Relaxed point defects in GaGe2Sb (I-42d)

Each is one defect in a periodic cell, named by the atoms that it adds and removes. Nearby atoms may have rearranged, and its site needn't be the most stable one. Unless it was free, the lattice is the bulk crystal's, which may come from another functional.

One interstitial H atom (Ga12Ge24HSb12, charge +1), loosely relaxed in r2SCAN+rVV10:
49
Lattice="2.947 -8.8411 -5.9169 2.947 8.8411 -5.9169 8.8411 -2.947 5.9169" pbc="T T T"
Ga 5.929 -2.969 -8.863
Sb 8.924 -0.041 -8.831
Ge 4.461 -4.249 -7.365
Ge 7.377 -1.647 -7.385
Ge 4.444 1.649 -7.392
Sb 5.924 -5.92 -5.916
Ga 2.98 -2.93 -5.934
Ga 8.847 -2.947 -5.928
Sb 5.916 0.009 -5.921
Ga 2.973 2.948 -5.929
Ga 3.196 8.579 -5.693
Ge 4.343 -7.396 -4.359
Ge 13.385 -4.479 -4.381
Ge 7.547 -4.411 -4.436
Ge 4.26 -1.464 -4.444
Ge 10.138 -1.478 -4.445
Ge 7.565 1.483 -4.441
Ge 4.259 4.414 -4.441
Ga 2.984 -5.917 -2.951
Ga 8.862 -5.871 -2.979
Sb 5.904 -2.935 -2.97
Sb 11.795 -2.924 -2.96
Ga 2.977 0.028 -2.98
Ga 8.856 0.003 -2.973
Sb 5.913 2.948 -2.972
Ga 8.863 5.79 -3.014
Ge 10.158 -10.264 -1.683
Ge 7.391 -7.158 -1.484
Ge 4.453 -4.599 -1.485
Ge 10.337 -4.596 -1.487
Ge 1.546 -1.345 -1.52
Ge 7.395 -1.308 -1.487
Ge 4.449 1.292 -1.481
Ge 10.335 1.283 -1.486
Ge 7.37 4.603 -1.483
H 11.287 -10.715 -0.643
Sb 8.824 -8.771 0.035
Ga 5.909 -5.891 -0.015
Sb 2.987 -2.97 -0.002
Sb 8.871 -2.948 -0.016
Ga 5.926 -0.01 -0.025
Sb 8.849 2.948 -0.048
Ge 7.183 1.513 1.429
Ge 10.567 -7.37 1.481
Ge 7.268 -4.469 1.456
Ge 4.65 -1.489 1.469
Ge 10.505 -1.466 1.467
Sb 8.889 -5.935 2.949
Sb 8.889 0.104 2.872

One interstitial H atom (Ga12Ge24HSb12, charge -1), loosely relaxed in r2SCAN+rVV10:
49
Lattice="2.947 -8.8411 -5.9169 2.947 8.8411 -5.9169 8.8411 -2.947 5.9169" pbc="T T T"
Ga 5.848 -2.895 -8.865
Sb 8.805 -0.027 -8.897
Ge 4.39 -4.268 -7.421
Ge 7.345 -1.664 -7.375
Ge 4.822 2.057 -7.023
H 5.85 2.837 -6.072
Sb 5.868 -5.922 -5.953
Ga 8.836 -2.963 -5.927
Sb 5.928 -0.036 -5.858
Sb 11.731 -0.05 -5.941
Ga 8.809 2.899 -5.938
Sb 5.86 5.865 -5.942
Ge 4.216 -7.42 -4.497
Ge 7.514 -4.435 -4.458
Ge 4.214 -1.524 -4.468
Ge 13.347 -4.4 -4.402
Ge 10.146 -1.555 -4.397
Ge 7.573 1.431 -4.386
Ge 4.197 4.469 -4.378
Ga 2.961 -5.879 -3.087
Ga 8.814 -5.923 -2.992
Sb 5.89 -2.941 -2.973
Ga 2.94 -0.032 -2.99
Ga 8.89 -0.029 -2.958
Sb 5.884 2.939 -2.985
Sb 11.772 2.912 -2.982
Ga 8.821 5.865 -2.993
Sb 11.869 -2.842 -2.852
Ge 10.312 -4.585 -1.582
Ge 10.284 -10.519 -1.498
Ge 7.345 -7.225 -1.506
Ge 4.401 -4.626 -1.508
Ge 1.452 -1.324 -1.505
Ge 7.382 -1.309 -1.495
Ge 4.41 1.278 -1.507
Ge 10.308 1.286 -1.46
Ge 7.344 4.577 -1.494
Ga 11.732 -5.9 -0.075
Sb 8.82 -3.003 -0.039
Ga 5.882 -0.031 -0.035
Sb 8.816 2.939 -0.02
Ga 11.736 5.826 -0.028
Ga 11.75 0.045 0.062
Ge 10.45 -7.385 1.408
Ge 7.161 1.444 1.449
Ge 7.165 -4.466 1.456
Ge 4.568 -1.493 1.454
Ge 10.46 -1.516 1.452
Sb 8.814 -0.032 2.924

One interstitial Al atom (AlGa12Ge24Sb12, charge +3), relaxed in r2SCAN+rVV10:
49
Lattice="2.947 -8.8411 -5.9169 2.947 8.8411 -5.9169 8.8411 -2.947 5.9169" pbc="T T T"
Ga 5.938 -2.879 -8.84
Ga 5.906 2.948 -8.849
Ge 4.532 -4.256 -7.384
Ge 4.404 1.692 -7.364
Ge 7.368 -1.574 -7.346
Ga 2.981 -3.017 -5.959
Ga 2.983 -8.787 -5.904
Sb 5.936 -5.945 -5.92
Ga 8.825 -2.851 -5.872
Sb 11.786 0.014 -5.891
Sb 5.899 0.066 -5.888
Ga 2.98 3.054 -5.903
Ge 7.563 -4.425 -4.485
Ge 4.242 -1.487 -4.525
Ge 4.271 -7.357 -4.403
Ge 13.499 -4.332 -4.374
Ge 10.163 -1.441 -4.371
Ge 7.541 1.521 -4.379
Ge 4.267 4.503 -4.394
Sb 5.802 -3.055 -3.059
Ga 8.785 -5.888 -2.958
Sb 5.908 -8.831 -2.948
Sb 11.812 -2.907 -2.926
Ga 3.026 -0.072 -2.945
Ga 8.835 0.023 -2.92
Sb 5.904 3.013 -2.943
Ge 7.295 -1.466 -1.562
Ge 7.375 -7.214 -1.467
Ge 10.395 -4.666 -1.549
Ge 4.48 1.301 -1.51
Ge 10.368 1.485 -1.475
Ge 7.317 4.695 -1.454
Ge 10.285 -10.499 -1.425
Ge 4.402 -4.616 -1.426
Ge 1.481 -1.267 -1.449
Ga 5.912 -5.913 -0.001
Sb 8.819 -3.102 -0.038
Sb 2.977 -2.909 0.001
Ga 5.892 -0.078 -0.037
Al 8.845 -0.056 -0.027
Sb 8.881 3.126 0.017
Ge 10.536 -7.391 1.47
Ge 7.138 -4.455 1.526
Ge 4.613 -1.468 1.531
Ge 10.475 -1.492 1.466
Ge 7.283 1.477 1.459
Sb 8.937 -5.835 2.88
Ga 5.907 -2.935 2.984
Sb 8.867 -0.009 3.064

One interstitial Al atom (AlGa12Ge24Sb12, charge +2, atomic moments summing to 0.5 μB), loosely relaxed in r2SCAN+rVV10:
49
Lattice="2.947 -8.8411 -5.9169 2.947 8.8411 -5.9169 8.8411 -2.947 5.9169" pbc="T T T"
Ga 6.051 -2.921 -8.784
Ge 4.457 1.624 -7.464
Ge 4.416 -4.279 -7.395
Ge 7.412 -1.53 -7.329
Sb 5.895 -5.917 -5.92
Ga 8.8 -2.928 -5.882
Sb 5.875 0.046 -5.895
Sb 11.769 -0.003 -5.889
Ge 13.425 -4.47 -4.478
Ge 4.344 4.41 -4.47
Ge 4.23 -7.37 -4.422
Ge 7.539 -4.443 -4.432
Ge 4.264 -1.497 -4.442
Ge 10.158 -1.501 -4.415
Ge 7.584 1.477 -4.429
Sb 5.917 -8.801 -2.97
Ga 2.97 -5.854 -2.978
Ga 8.854 -5.898 -2.958
Sb 5.902 -2.965 -2.966
Sb 11.793 -2.993 -2.961
Ga 8.829 -0.056 -2.961
Ga 2.984 -0.024 -2.968
Sb 5.889 2.891 -2.955
Ge 7.216 4.722 -1.593
Ge 7.385 -7.186 -1.467
Ge 4.431 -4.597 -1.471
Ge 10.307 -4.602 -1.474
Ge 1.478 -1.29 -1.499
Ge 7.353 -1.319 -1.477
Ge 4.411 1.275 -1.461
Ge 10.26 1.334 -1.504
Ge 10.205 -10.604 -1.363
Ga 11.821 -0.044 -0.083
Sb 8.698 3.03 -0.126
Ga 5.909 -5.885 -0.012
Ga 11.787 -5.874 -0.018
Sb 8.833 -2.954 -0.019
Sb 2.987 -2.904 -0.042
Ga 0.041 -0.022 0.009
Ga 5.905 -0.007 -0.021
Ge 10.496 -7.363 1.472
Ge 7.2 -4.432 1.475
Ge 10.482 -1.496 1.494
Ge 4.601 -1.445 1.483
Ge 7.189 1.453 1.485
Al 10.472 1.54 1.482
Ga 5.892 -2.953 2.907
Sb 8.855 -5.884 2.95
Sb 8.754 -0.107 3.029

One interstitial Al atom (AlGa32Ge64Sb32, charge +1), relaxed in r2SCAN+rVV10:
129
Lattice="11.7882 11.7882 0 -11.7882 11.7882 0 0 11.7882 11.8338" pbc="T T T"
Ga -0.002 0.037 0.012
Ga -5.861 5.893 0.007
Ga 5.877 5.895 0.002
Sb -8.742 8.831 0.015
Sb 8.751 8.851 0.026
Ga 5.869 11.811 0.005
Sb -2.933 14.74 0.008
Sb 2.957 14.743 0.01
Sb 8.845 14.73 0.003
Ga 0.008 17.676 0.006
Ge -1.287 4.414 1.461
Ge -4.584 7.369 1.49
Ge 1.299 7.363 1.485
Ge -7.127 10.332 1.504
Ge -1.288 10.315 1.466
Ge 4.593 10.313 1.47
Ge -10.475 13.262 1.501
Ge -4.591 13.269 1.492
Ge 1.301 13.264 1.485
Ge 7.151 13.294 1.48
Ge -7.189 16.193 1.472
Ge -1.296 16.211 1.483
Ge 4.638 16.189 1.469
Ge -4.643 19.122 1.527
Ge 1.362 19.108 1.56
Ge -1.363 22.158 1.556
Ga -0.001 2.957 2.955
Sb -2.939 5.886 2.954
Sb 2.946 5.886 2.954
Ga -5.867 8.84 2.978
Ga 0.007 8.853 2.95
Ga 5.884 8.868 2.973
Sb -8.827 11.782 2.964
Sb -2.941 11.791 2.956
Sb 2.947 11.793 2.96
Sb 8.765 11.878 3.009
Ga -5.889 14.745 2.965
Ga 0.022 14.753 2.96
Ga 5.897 14.752 2.982
Sb 3.052 17.621 3.037
Sb -2.948 17.681 2.969
Ga 0.003 20.645 2.99
Ge -1.466 7.543 4.426
Ge -4.414 10.144 4.441
Ge 1.477 10.134 4.431
Ge -7.362 13.439 4.442
Ge 4.424 13.434 4.445
Ge -1.472 13.455 4.426
Ge -10.307 16.016 4.429
Ge -4.417 16.024 4.443
Ge 7.377 16.036 4.446
Ge -7.365 19.319 4.437
Ge 1.494 16.008 4.458
Ge -1.469 19.321 4.452
Ge 4.461 19.323 4.469
Ge -4.427 21.924 4.454
Ge 1.489 21.928 4.452
Ge -1.47 25.259 4.464
Ga -2.946 8.847 5.896
Ga 2.955 8.857 5.901
Sb -5.887 11.787 5.924
Sb 0.005 11.799 5.897
Ga -8.837 14.746 5.915
Ga -2.941 14.747 5.92
Ga 2.961 14.736 5.934
Ga 8.838 14.762 5.935
Sb -11.783 17.67 5.903
Sb -5.884 17.679 5.923
Sb 0.02 17.672 5.919
Sb 5.911 17.68 5.938
Ga 2.96 20.632 5.92
Ga -2.938 20.652 5.918
Sb -5.89 23.579 5.933
Sb 0.002 23.581 5.92
Ge -1.682 10.348 7.36
Ge -4.24 13.264 7.386
Ge 1.642 13.261 7.381
Ge -7.537 16.202 7.403
Ge -1.642 16.205 7.402
Ge 4.251 16.206 7.416
Ge -10.107 19.121 7.351
Ge -4.227 19.151 7.377
Ge 1.661 19.152 7.387
Ge 7.553 19.165 7.385
Ge -7.531 22.083 7.401
Ge -1.645 22.106 7.409
Ge 4.239 22.106 7.4
Ge -4.236 25.051 7.395
Ge 1.656 25.05 7.382
Ge -1.634 27.994 7.41
Sb -0.001 8.844 8.775
Ga 2.998 11.841 8.832
Ga 8.79 17.658 8.828
Ga -2.953 11.803 8.877
Sb 0.002 14.732 8.88
Ga -8.824 17.687 8.872
Ga -2.932 17.694 8.869
Ga 2.952 17.693 8.877
Sb -5.876 20.626 8.872
Sb 0.005 20.628 8.871
Sb 5.882 20.63 8.872
Ga -2.937 23.592 8.877
Ga 2.945 23.587 8.87
Sb -5.886 26.525 8.885
Sb 0.007 26.523 8.883
Sb 5.896 26.521 8.878
Ge -1.477 13.077 10.348
Ge -4.404 16.38 10.344
Ge -7.323 18.943 10.338
Ge -1.466 18.976 10.348
Ge -10.258 22.312 10.326
Ge 7.329 22.306 10.338
Ge 4.41 24.875 10.346
Ge 1.488 28.177 10.348
Ge -1.527 30.751 10.317
Ge 1.478 16.385 10.354
Ge 4.42 18.976 10.356
Ge -4.408 22.28 10.353
Ge 1.474 22.282 10.35
Ge -7.35 24.873 10.363
Ge -1.468 24.874 10.358
Ge -4.422 28.172 10.37
Ga 0.003 17.695 11.828
Sb -2.934 20.629 11.832
Sb 2.947 20.63 11.832
Ga -5.869 23.595 11.832
Ga 0.005 23.591 11.832
Sb -8.836 26.519 11.831
Al -0.001 32.4 11.803

One interstitial Li atom (Ga32Ge64LiSb32, charge +1), relaxed in r2SCAN+rVV10:
129
Lattice="11.7882 11.7882 0 -11.7882 11.7882 0 0 11.7882 11.8338" pbc="T T T"
Sb -2.942 2.952 0.001
Ga -5.894 5.905 0
Ga 0.001 5.902 0.001
Sb 2.951 8.833 0.003
Ga -5.899 11.783 0.002
Ga 0.006 11.787 -0.001
Ga 5.889 11.808 0.002
Sb 2.948 14.74 0.002
Sb 2.949 20.622 0
Li -2.949 17.679 0.097
Ge -1.292 4.418 1.471
Ge -4.598 7.365 1.488
Ge 1.296 7.362 1.49
Ge -7.194 10.303 1.474
Ge -1.294 10.308 1.466
Ge 4.593 10.318 1.462
Ge -4.616 13.238 1.506
Ge -10.49 13.262 1.489
Ge 1.302 13.254 1.479
Ge 7.192 13.264 1.485
Ge -7.191 16.2 1.475
Ge -1.281 16.183 1.486
Ge 4.601 16.208 1.469
Ge -4.611 19.177 1.514
Ge 1.295 19.158 1.495
Ge -1.281 22.119 1.487
Ga 0.001 2.956 2.957
Ga -5.892 8.845 2.959
Ga 0.001 8.849 2.955
Ga 5.87 8.876 2.978
Sb -2.949 11.775 2.961
Sb 2.944 11.786 2.96
Sb 8.838 11.797 2.963
Ga -5.904 14.736 2.963
Ga 0.024 14.719 2.976
Ga 5.895 14.745 2.955
Sb -8.845 17.675 2.96
Sb -2.951 17.676 3.026
Sb 2.947 17.681 2.957
Sb 8.838 17.678 2.956
Ga 0.006 20.643 2.963
Sb 2.943 23.571 2.957
Ge -1.473 7.541 4.432
Ge -4.423 10.125 4.441
Ge 1.471 10.132 4.433
Ge -7.373 13.429 4.442
Ge -1.484 13.437 4.436
Ge 4.422 13.438 4.432
Ge -10.314 16.019 4.438
Ge 1.476 16.035 4.436
Ge 7.367 16.026 4.433
Ge -7.374 19.324 4.44
Ge 4.421 19.332 4.439
Ge -4.411 21.922 4.437
Ge 1.477 21.92 4.441
Ge -1.468 25.229 4.443
Ge -4.443 16.006 4.46
Ge -1.454 19.346 4.46
Sb 0.003 5.891 5.912
Ga -2.947 8.842 5.913
Ga 2.949 8.858 5.911
Sb 0.005 11.793 5.909
Sb 5.895 11.782 5.911
Ga -8.841 14.743 5.918
Ga -2.945 14.741 5.927
Ga 2.942 14.74 5.907
Ga 8.84 14.751 5.913
Sb -5.9 17.681 5.926
Sb 0.01 17.678 5.927
Sb 5.899 17.678 5.915
Ga -2.952 20.639 5.926
Ga 2.948 20.636 5.918
Sb 0.005 23.571 5.919
Sb 5.898 23.571 5.919
Ge -1.663 10.326 7.387
Ge -4.245 13.256 7.389
Ge 1.651 13.261 7.383
Ge -7.55 16.202 7.411
Ge -1.65 16.206 7.409
Ge 4.228 16.216 7.389
Ge -10.122 19.14 7.37
Ge -4.244 19.15 7.39
Ge 1.661 19.152 7.393
Ge 7.541 19.154 7.389
Ge -7.543 22.1 7.404
Ge -1.647 22.097 7.405
Ge 4.238 22.102 7.404
Ge -4.228 25.033 7.37
Ge 1.656 25.042 7.384
Ge -1.646 27.994 7.404
Sb 0.037 8.882 8.826
Sb 5.856 14.691 8.829
Ga -2.94 11.804 8.877
Ga 2.95 11.8 8.867
Sb -0.002 14.731 8.875
Ga -8.839 17.691 8.879
Ga -2.946 17.69 8.877
Ga 2.951 17.689 8.883
Ga 8.844 17.693 8.868
Sb -5.898 20.625 8.877
Sb 0 20.622 8.875
Sb 5.888 20.629 8.872
Ga -2.949 23.574 8.874
Ga 2.948 23.586 8.878
Sb 0.001 26.518 8.87
Sb 5.892 26.521 8.877
Ge 7.351 22.296 10.34
Ge -1.455 24.849 10.337
Ge -4.468 28.11 10.294
Ge 1.469 28.168 10.349
Ge -1.422 30.83 10.294
Ge -1.473 13.085 10.357
Ge -4.422 16.386 10.354
Ge 1.471 16.384 10.353
Ge -7.366 18.971 10.354
Ge -1.471 18.969 10.354
Ge 4.428 18.977 10.353
Ge -10.303 22.289 10.363
Ge -4.422 22.274 10.355
Ge 1.478 22.271 10.352
Ge -7.375 24.857 10.366
Ge 4.416 24.873 10.354
Ga 0.001 11.806 11.833
Sb 2.948 14.736 11.832
Ga 5.887 17.675 11.826
Sb -2.944 20.623 11.832
Sb 8.853 20.677 11.831
Sb -2.956 26.466 11.828
Ga 0.011 29.496 11.822

One interstitial Cl atom (ClGa12Ge24Sb12, charge -1), relaxed in r2SCAN+rVV10:
49
Lattice="2.947 -8.8411 -5.9169 2.947 8.8411 -5.9169 8.8411 -2.947 5.9169" pbc="T T T"
Ga 5.892 -2.945 -8.881
Sb 8.834 -0.015 -8.861
Ga 5.865 2.921 -8.891
Ge 4.471 -4.268 -7.372
Ge 7.337 -1.646 -7.377
Ge 4.396 1.637 -7.395
Ga 2.972 -2.978 -5.962
Sb 5.922 -5.933 -5.929
Ga 8.828 -2.933 -5.924
Sb 5.858 -0.008 -5.916
Sb 11.794 -0.011 -5.909
Ga 2.964 2.94 -5.891
Ga 8.822 2.941 -5.912
Sb 5.904 5.866 -5.918
Ga 2.964 8.834 -5.903
Ge 7.535 -4.44 -4.463
Ge 4.205 -1.507 -4.459
Ge 4.255 -7.376 -4.428
Ge 13.431 -4.385 -4.409
Ge 10.121 -1.467 -4.444
Ge 7.507 1.49 -4.442
Ge 4.257 4.414 -4.413
Sb 5.819 -3.042 -3.047
Ga 8.84 0.026 -2.992
Ga 8.778 -5.865 -2.92
Sb 11.748 -2.953 -2.947
Ga 3.027 -0.046 -2.905
Sb 5.922 2.981 -2.927
Ge 7.311 -1.404 -1.574
Ge 10.306 -4.659 -1.478
Ge 4.39 -4.647 -1.493
Ge 4.47 1.297 -1.479
Ge 10.393 1.39 -1.533
Ge 7.394 4.68 -1.477
Ge 10.336 -10.483 -1.445
Ge 7.346 -7.211 -1.449
Ge 1.527 -1.277 -1.446
Cl 8.847 -0.011 -0.055
Sb 8.862 -3.026 -0.02
Ga 5.913 -0.006 -0.012
Sb 8.837 3.049 0.003
Ge 10.511 -7.359 1.461
Ge 7.204 -4.43 1.462
Ge 4.597 -1.467 1.472
Ge 7.127 1.541 1.547
Ge 10.554 -1.555 1.577
Sb 8.926 -5.802 2.905
Ga 5.937 -2.917 2.932
Sb 8.855 0.009 3.02

One interstitial Cl atom (ClGa12Ge24Sb12, charge +1), loosely relaxed in r2SCAN+rVV10:
49
Lattice="2.947 -8.8411 -5.9169 2.947 8.8411 -5.9169 8.8411 -2.947 5.9169" pbc="T T T"
Ga 5.956 -3.027 -8.852
Sb 8.795 0.045 -8.869
Ge 4.421 -4.213 -7.354
Ge 7.354 -1.626 -7.387
Ge 4.46 1.62 -7.41
Sb 5.872 -5.871 -5.888
Ga 8.761 -2.867 -5.87
Sb 5.891 -0.008 -5.931
Sb 5.852 5.801 -5.822
Ga 3.366 2.414 -5.415
Ge 7.592 1.459 -4.497
Ge 4.188 -7.326 -4.418
Ge 13.522 -4.465 -4.418
Ge 7.546 -4.419 -4.414
Ge 4.261 -1.483 -4.415
Ge 10.243 -1.525 -4.441
Ge 4.459 4.216 -4.141
Ga 8.831 -0.1 -3.072
Ga 8.862 -5.897 -2.96
Ga 2.906 -5.808 -2.961
Sb 11.853 -2.999 -2.946
Sb 5.908 -2.937 -2.944
Ga 2.976 -0.118 -2.845
Sb 6.117 2.847 -2.747
Ge 9.813 1.858 -1.961
Ge 10.331 -10.458 -1.489
Ge 7.361 -7.178 -1.489
Ge 4.395 -4.564 -1.473
Ge 10.309 -4.581 -1.475
Ge 7.332 -1.207 -1.501
Ge 1.466 -1.353 -1.38
Ge 4.394 1.309 -1.423
Ge 7.325 4.795 -1.44
Cl 11.381 1.503 -0.333
Sb 8.829 -2.857 -0.101
Ga 11.781 -11.764 0.004
Sb 8.84 -8.822 -0.027
Ga 5.888 -5.858 -0.049
Ga 11.774 -5.861 0.016
Ga 5.842 0.004 0.025
Sb 8.686 3.173 0.054
Ge 7.115 -4.246 1.327
Ge 10.424 -7.312 1.477
Ge 4.522 -1.449 1.495
Ge 7.189 1.462 1.473
Ge 10.411 -1.654 1.647
Sb 8.808 -5.631 2.751
Ga 5.888 -2.856 2.935
Sb 8.875 0.038 2.966

One interstitial Cl atom (ClGa12Ge24Sb12, atomic moments summing to 0.5 μB), loosely relaxed in r2SCAN+rVV10:
49
Lattice="2.947 -8.8411 -5.9169 2.947 8.8411 -5.9169 8.8411 -2.947 5.9169" pbc="T T T"
Ga 5.821 -3.028 -8.962
Ge 3.934 2.104 -7.895
Ge 7.347 -1.718 -7.607
Ge 4.442 -4.298 -7.397
Ga 3.026 -2.893 -5.989
Ga 8.732 -2.938 -5.966
Cl 4.793 1.109 -5.971
Sb 5.921 -5.945 -5.93
Ga 8.884 2.875 -5.858
Sb 6.634 -0.702 -5.34
Ge 4.245 -7.392 -4.451
Ge 13.429 -4.451 -4.502
Ge 10.096 -1.489 -4.514
Ge 7.561 -4.482 -4.418
Ge 4.295 4.414 -4.437
Ge 4.347 -1.658 -4.335
Ge 7.753 1.453 -4.228
Ga 2.974 -5.828 -3.063
Sb 11.731 -2.981 -3.081
Sb 5.927 -8.832 -2.978
Ga 8.893 -5.954 -2.971
Ga 3.054 -0.054 -2.993
Sb 5.937 2.931 -2.966
Sb 5.89 -3.167 -2.814
Ga 8.984 -0.093 -2.826
Ge 10.324 -10.505 -1.47
Ge 7.408 -7.202 -1.461
Ge 10.338 -4.6 -1.496
Ge 7.393 -1.384 -1.471
Ge 1.533 -1.287 -1.495
Ge 4.47 1.275 -1.491
Ge 7.311 4.642 -1.485
Ge 10.298 1.418 -1.443
Ge 4.36 -4.754 -1.346
Sb 8.879 -8.847 0.011
Sb 8.871 -2.98 0.021
Sb 2.968 -2.949 0.01
Ga 0.026 -0.023 -0.033
Ga 5.948 -0.023 -0.038
Sb 8.763 3.009 -0.045
Ga 11.653 0.17 0.068
Ge 10.545 -7.265 1.397
Ge 7.197 -4.424 1.506
Ge 4.634 -1.456 1.464
Ge 10.547 -1.511 1.481
Ge 7.24 1.426 1.468
Sb 8.886 -5.874 2.948
Ga 5.892 -2.934 2.962
Sb 8.878 -0.052 2.952

One interstitial Ni atom (Ga12Ge24NiSb12), loosely relaxed in r2SCAN+rVV10:
49
Lattice="2.947 -8.8411 -5.9169 2.947 8.8411 -5.9169 8.8411 -2.947 5.9169" pbc="T T T"
Ga 5.892 -2.966 -8.89
Ga 5.885 2.947 -8.874
Ge 7.358 -1.661 -7.405
Ge 4.38 1.649 -7.41
Ge 4.467 -4.238 -7.339
Ga 8.847 -2.961 -5.952
Ga 2.97 -8.827 -5.915
Sb 5.932 -5.89 -5.88
Ga 2.984 -2.934 -5.897
Sb 5.881 0.003 -5.949
Ge 10.126 -1.486 -4.47
Ge 7.542 1.476 -4.486
Ge 4.246 4.433 -4.466
Ge 4.256 -7.363 -4.426
Ge 7.57 -4.402 -4.419
Ge 13.465 -4.397 -4.424
Ge 4.255 -1.45 -4.427
Sb 5.898 -8.854 -2.967
Ga 8.877 -5.886 -2.959
Sb 5.903 -2.932 -2.957
Sb 11.772 -2.948 -2.983
Ga 2.966 0.031 -2.956
Ga 8.815 -0.019 -3.019
Sb 5.884 2.929 -3.004
Ga 8.83 5.864 -2.99
Ge 10.271 -10.547 -1.452
Ge 7.383 -7.204 -1.5
Ge 4.42 -4.591 -1.489
Ge 10.345 -4.611 -1.468
Ge 1.473 -1.28 -1.492
Ge 7.395 -1.29 -1.461
Ge 4.435 1.305 -1.462
Ge 10.292 1.269 -1.538
Ge 7.344 4.565 -1.52
Sb 8.842 -8.839 -0.001
Ga 5.914 -5.886 -0.038
Sb 8.863 -2.958 -0.007
Sb 2.958 -2.932 -0.024
Ga 5.92 0.007 0.001
Ga 11.779 0.038 -0.026
Sb 8.897 2.983 -0.025
Ni 9.265 0.483 0.65
Ge 10.503 -7.358 1.477
Ge 7.202 -4.434 1.466
Ge 4.606 -1.469 1.471
Ge 10.471 -1.449 1.499
Ge 7.217 1.463 1.493
Sb 8.85 -5.888 2.949
Sb 8.834 0.003 3.108

One interstitial Ni atom (Ga32Ge64NiSb32, charge +1, atomic moments summing to 0.7 μB), loosely relaxed in r2SCAN+rVV10:
129
Lattice="11.7882 11.7882 0 -11.7882 11.7882 0 0 11.7882 11.8338" pbc="T T T"
Ga 5.852 5.89 -0.001
Ga 5.867 11.814 0.01
Sb -2.952 14.715 0.004
Sb 8.84 14.727 0
Ga 0.02 17.607 0.026
Ni -0.826 19.814 0.748
Ge -1.28 22.11 1.395
Ge -1.293 4.417 1.46
Ge -4.595 7.362 1.481
Ge 1.285 7.369 1.484
Ge -7.165 10.317 1.459
Ge -1.3 10.31 1.466
Ge 4.587 10.311 1.47
Ge 7.2 13.248 1.489
Ge -10.497 13.273 1.48
Ge -4.605 13.253 1.492
Ge 1.286 13.259 1.481
Ge -7.211 16.198 1.473
Ge -1.313 16.178 1.492
Ge 4.606 16.194 1.456
Ge -4.679 19.138 1.511
Ge 1.385 19.145 1.457
Sb -8.836 11.788 2.928
Sb -2.959 17.695 2.936
Sb -2.934 23.536 2.95
Sb -2.947 5.886 2.952
Sb 2.927 5.89 2.961
Ga -5.891 8.84 2.952
Ga -0.005 8.849 2.957
Ga 5.859 8.852 2.982
Sb -2.959 11.77 2.96
Sb 2.939 11.789 2.953
Ga -5.897 14.744 2.954
Ga -0.004 14.717 2.972
Ga 5.905 14.735 2.953
Ga 11.777 14.739 2.958
Sb 2.96 17.638 2.975
Ga 0.008 20.582 2.954
Ge -1.475 7.538 4.434
Ge -4.426 10.123 4.44
Ge 1.47 10.137 4.431
Ge -7.371 13.437 4.431
Ge -1.485 13.423 4.441
Ge 4.421 13.44 4.427
Ge -10.325 16.024 4.436
Ge -4.421 16.038 4.423
Ge 1.458 16.019 4.444
Ge 7.365 16.033 4.432
Ge -1.482 19.322 4.443
Ge 4.426 19.33 4.436
Ge -4.426 21.915 4.433
Ge 1.47 21.925 4.38
Ge -1.483 25.217 4.431
Ge -7.395 19.331 4.451
Ga -2.943 8.844 5.915
Ga 2.933 8.859 5.924
Sb 0.006 11.783 5.92
Sb 5.902 11.789 5.909
Ga -8.849 14.736 5.909
Ga -2.953 14.749 5.903
Ga 2.959 14.747 5.912
Ga 8.84 14.75 5.909
Sb -5.901 17.675 5.912
Sb -0.009 17.67 5.925
Sb 5.919 17.683 5.931
Ga -2.954 20.636 5.916
Ga 2.921 20.621 5.887
Sb 0.006 23.566 5.894
Sb 5.89 23.567 5.909
Sb -0.001 29.467 5.922
Ge -1.646 10.311 7.395
Ge -4.251 13.27 7.371
Ge 1.657 13.266 7.377
Ge -7.552 16.2 7.397
Ge -1.66 16.201 7.402
Ge 4.252 16.216 7.401
Ge -4.242 19.145 7.377
Ge -10.145 19.163 7.384
Ge 1.642 19.154 7.38
Ge 7.568 19.165 7.412
Ge -7.538 22.108 7.395
Ge -1.651 22.104 7.39
Ge 4.212 22.105 7.371
Ge 1.65 25.038 7.378
Ge -4.239 25.053 7.378
Ge -1.657 28 7.409
Ga -2.93 11.812 8.846
Sb 5.869 20.633 8.85
Sb -0.002 8.845 8.878
Ga 2.964 11.808 8.86
Sb 0 14.735 8.863
Sb 5.898 14.734 8.872
Ga -8.832 17.705 8.856
Ga -2.949 17.686 8.869
Ga 2.948 17.694 8.864
Sb -5.885 20.627 8.859
Sb -0.011 20.626 8.868
Ga -2.945 23.583 8.862
Ga 2.94 23.576 8.867
Sb -0.008 26.512 8.863
Sb 5.883 26.515 8.874
Ga -2.944 29.458 8.915
Ge -1.474 13.094 10.342
Ge -4.424 16.381 10.348
Ge 1.471 16.393 10.34
Ge -7.35 18.974 10.334
Ge -1.476 18.972 10.345
Ge 4.411 18.986 10.345
Ge -10.299 22.29 10.333
Ge -4.413 22.277 10.342
Ge 1.465 22.278 10.347
Ge 7.313 22.357 10.292
Ge -1.476 24.866 10.348
Ge 4.397 24.876 10.349
Ge 1.474 28.189 10.32
Ge -7.363 24.878 10.351
Ge -4.434 28.171 10.381
Ge -1.485 30.805 10.389
Ga 0.024 11.817 11.801
Sb 2.939 14.736 11.822
Ga -5.892 17.688 11.827
Ga -0.002 17.691 11.825
Sb -8.801 20.642 11.802
Sb -2.944 20.622 11.828
Sb 2.938 20.629 11.831
Sb 8.687 20.644 11.83
Ga -5.884 23.587 11.818
Ga -0.008 23.579 11.829
Sb 2.933 26.529 11.831
